Relaxed surfaces of ScInSn2Co2Ni2 (P-4m2)

Miller indices refer to the conventional cell with roughly a = 4.4 Å, c = 6.2 Å. A slab's termination, or an adsorbate's site, needn't be the most stable one. Unless it was free, the lattice is the bulk crystal's, which may come from another functional.

A (112) slab with O added as an adsorbate (Co16In8Ni16OSc8Sn16, net moment 0.5 μB), relaxed in r2SCAN with the first 32 atoms held:
65
Lattice="6.2268 0 0 0 17.7568 0 0 0 21.5745" pbc="T T F"
In 3.141 2.276 5.824
In 3.141 11.154 5.824
Sn 6.173 2.307 6.132
Sn 0.019 6.694 6.079
Sc 3.128 6.741 6.145
Sn 6.173 11.186 6.132
Sn 0.019 15.573 6.079
Sc 3.128 15.62 6.145
Co 1.449 0.125 6.335
Co 1.513 4.418 6.276
Co 1.449 9.003 6.335
Co 1.513 13.297 6.276
Ni 4.759 0.079 6.436
Ni 4.709 4.503 6.401
Ni 4.759 8.957 6.436
Ni 4.709 13.381 6.401
Ni 1.606 6.734 8.347
Co 4.647 6.746 8.322
Ni 1.606 15.613 8.347
Co 4.647 15.625 8.322
Sn 3.1 0.146 8.393
Co 4.718 2.271 8.44
Sc 0 4.518 8.435
Sn 3.097 4.451 8.384
Sn 3.1 9.024 8.393
Co 4.718 11.15 8.44
Sn 3.097 13.329 8.384
Sc 0 13.396 8.435
In 0.018 0.054 8.538
Ni 1.512 2.29 8.474
In 0.018 8.933 8.538
Ni 1.512 11.168 8.474
In 3.129 6.781 10.49
In 3.131 15.64 10.521
Sn 0.002 2.374 10.63
Sc 3.119 11.206 10.635
Co 1.603 13.434 10.634
Ni 4.63 13.42 10.593
Co 1.54 0.086 10.725
Ni 4.7 0.083 10.686
Ni 4.637 4.546 10.657
Co 1.594 4.569 10.689
Sn 6.219 6.729 10.678
Ni 4.718 8.988 10.735
Sn 6.212 11.266 10.67
Sn 6.22 15.565 10.662
Sc 3.114 2.339 10.766
Co 1.547 8.985 10.757
Ni 1.776 6.899 12.641
Ni 1.641 15.563 12.626
Co 4.44 6.879 12.714
Ni 1.557 11.24 12.674
Co 4.583 15.513 12.719
Ni 1.275 2.707 12.836
Co 4.67 11.317 12.789
Sn 3.128 0.039 12.886
Sc 0.006 8.999 12.941
Sn 3.07 13.384 12.93
Sc 0.009 0.087 12.999
Co 4.932 2.697 12.962
Sn 3.08 4.569 12.951
Sn 3.127 9.152 13.036
In 0.029 5.029 13.32
In 0.049 13.434 13.281
O 0.01 1.744 13.927
